Relaxed surfaces of Cs2AlInF6 (Fm-3m)

Miller indices refer to the conventional cell with roughly a = 9.0 Å. A slab's termination, or an adsorbate's site, needn't be the most stable one. Unless it was free, the lattice is the bulk crystal's, which may come from another functional.

A (111) slab (6 Al, 12 Cs, 36 F and 6 In atoms), relaxed in r2SCAN:
60
Lattice="6.3697 0 0 0 11.0326 0 0 0 31.9824" pbc="T T F"
In 0 3.664 8.457
Cs 3.185 1.608 9.503
Cs 0 7.599 9.514
F 3.185 6.756 9.599
F 1.821 4.508 9.729
F 4.549 4.508 9.729
F 0 1.723 9.783
F 1.282 10.42 9.783
F 5.087 10.42 9.783
Al 3.185 5.387 10.711
Al 0 0.096 10.798
F 1.887 6.166 11.736
F 4.482 6.166 11.736
F 3.185 3.936 11.813
Cs 3.185 9.119 11.834
F 1.28 0.855 11.857
F 5.089 0.855 11.857
F 0 9.633 11.879
Cs 0 3.727 12.223
In 3.185 1.806 13.379
In 0 7.412 13.443
Cs 0 0.026 14.668
Cs 3.185 5.507 14.662
F 1.287 2.958 14.932
F 5.083 2.958 14.932
F 1.882 8.43 14.94
F 4.487 8.43 14.94
F 3.185 10.657 14.93
F 0 5.204 14.967
Al 0 3.678 15.991
Al 3.185 9.194 15.991
F 0 2.151 17.015
F 1.882 9.957 17.042
F 4.487 9.957 17.042
F 1.287 4.397 17.05
F 5.083 4.397 17.05
F 3.185 7.731 17.053
Cs 3.185 1.848 17.32
Cs 0 7.329 17.315
In 0 10.975 18.539
In 3.185 5.549 18.603
Cs 0 3.628 19.759
F 1.28 6.5 20.125
F 5.089 6.5 20.125
F 0 8.754 20.104
Cs 3.185 9.269 20.148
F 1.887 1.189 20.246
F 4.482 1.189 20.246
F 3.185 3.419 20.17
Al 0 7.259 21.185
Al 3.185 1.968 21.271
F 0 5.632 22.199
F 1.282 7.968 22.2
F 5.087 7.968 22.2
F 1.821 2.847 22.254
F 4.549 2.847 22.254
F 3.185 0.599 22.383
Cs 3.185 5.747 22.48
Cs 0 10.789 22.468
In 0 3.691 23.525
